Relaxed structures: CsRbSn2O3

In CsRbSn2O3, every Cs atom was replaced by K, Ag or Tl. Each began in the structure of CsRbSn2O3, and the atoms and the lattice relaxed within its symmetry.

CsRbSn2O3 (R-3m), relaxed in PBEsol (GPAW):
{"group": "R-3m", "cell": {"a": 6.123, "c": 15.779}, "sites": [["Cs", "3a", 0, 0, 0], ["O", "9d", 0, 0.5, 0.5], ["Rb", "3b", 0, 0, 0.5], ["Sn", "6c", 0, 0, 0.2327]]}

CsRbSn2O3 (R-3m), relaxed in BEEF-vdW (VASP):
{"group": "R-3m", "cell": {"a": 6.306, "c": 16.448}, "sites": [["Cs", "3a", 0, 0, 0], ["O", "9d", 0, 0.5, 0.5], ["Rb", "3b", 0, 0, 0.5], ["Sn", "6c", 0, 0, 0.2299]]}

KRbSn2O3 (R-3m), relaxed in HSE06 (VASP):
{"group": "R-3m", "cell": {"a": 6.11, "c": 14.664}, "sites": [["K", "3a", 0, 0, 0], ["O", "9d", 0, 0.5, 0.5], ["Rb", "3b", 0, 0, 0.5], ["Sn", "6c", 0, 0, 0.2376]]}

KRbSn2O3 (R-3m), relaxed in PBEsol (GPAW):
{"group": "R-3m", "cell": {"a": 6.08, "c": 14.362}, "sites": [["K", "3a", 0, 0, 0], ["O", "9d", 0, 0.5, 0.5], ["Rb", "3b", 0, 0, 0.5], ["Sn", "6c", 0, 0, 0.2401]]}

KRbSn2O3 (R-3m), relaxed in r2SCAN (VASP):
{"group": "R-3m", "cell": {"a": 6.096, "c": 14.554}, "sites": [["K", "3a", 0, 0, 0], ["O", "9d", 0, 0.5, 0.5], ["Rb", "3b", 0, 0, 0.5], ["Sn", "6c", 0, 0, 0.2391]]}

AgRbSn2O3 (R-3m), unstable to distortion according to a learned potential, relaxed in PBEsol (GPAW):
{"group": "R-3m", "cell": {"a": 5.96, "c": 13.505}, "sites": [["Ag", "3a", 0, 0, 0], ["O", "9d", 0, 0.5, 0.5], ["Rb", "3b", 0, 0, 0.5], ["Sn", "6c", 0, 0, 0.2479]]}

AgRbSn2O3 (R-3m), unstable to distortion according to a learned potential, relaxed in r2SCAN (VASP):
{"group": "R-3m", "cell": {"a": 6.001, "c": 13.713}, "sites": [["Ag", "3a", 0, 0, 0], ["O", "9d", 0, 0.5, 0.5], ["Rb", "3b", 0, 0, 0.5], ["Sn", "6c", 0, 0, 0.246]]}

TlRbSn2O3 (R-3m), unstable to distortion according to a learned potential, relaxed in PBEsol (GPAW):
{"group": "R-3m", "cell": {"a": 6.04, "c": 14.628}, "sites": [["O", "9d", 0, 0.5, 0.5], ["Rb", "3b", 0, 0, 0.5], ["Sn", "6c", 0, 0, 0.24], ["Tl", "3a", 0, 0, 0]]}

TlRbSn2O3 (R-3m), unstable to distortion according to a learned potential, relaxed in r2SCAN (VASP):
{"group": "R-3m", "cell": {"a": 6.073, "c": 14.891}, "sites": [["O", "9d", 0, 0.5, 0.5], ["Rb", "3b", 0, 0, 0.5], ["Sn", "6c", 0, 0, 0.2383], ["Tl", "3a", 0, 0, 0]]}

TlRbSn2O3 (R-3m), unstable to distortion according to a learned potential, relaxed in BEEF-vdW (VASP):
{"group": "R-3m", "cell": {"a": 6.24, "c": 15.234}, "sites": [["O", "9d", 0, 0.5, 0.5], ["Rb", "3b", 0, 0, 0.5], ["Sn", "6c", 0, 0, 0.2366], ["Tl", "3a", 0, 0, 0]]}

TlRbSn2O3 (R-3m), held on the lattice of CsRbSn2O3, relaxed in HSE06 (VASP):
{"group": "R-3m", "cell": {"a": 6.153, "c": 16.287}, "sites": [["O", "9d", 0, 0.5, 0.5], ["Rb", "3b", 0, 0, 0.5], ["Sn", "6c", 0, 0, 0.2296], ["Tl", "3a", 0, 0, 0]]}

TlRbSn2O3 (R-3m), held on the lattice of CsRbSn2O3, relaxed in PBEsol (GPAW):
{"group": "R-3m", "cell": {"a": 6.122, "c": 15.778}, "sites": [["O", "9d", 0, 0.5, 0.5], ["Rb", "3b", 0, 0, 0.5], ["Sn", "6c", 0, 0, 0.2329], ["Tl", "3a", 0, 0, 0]]}

TlRbSn2O3 (R-3m), held on the lattice of CsRbSn2O3, relaxed in r2SCAN (VASP):
{"group": "R-3m", "cell": {"a": 6.148, "c": 16.134}, "sites": [["O", "9d", 0, 0.5, 0.5], ["Rb", "3b", 0, 0, 0.5], ["Sn", "6c", 0, 0, 0.2312], ["Tl", "3a", 0, 0, 0]]}
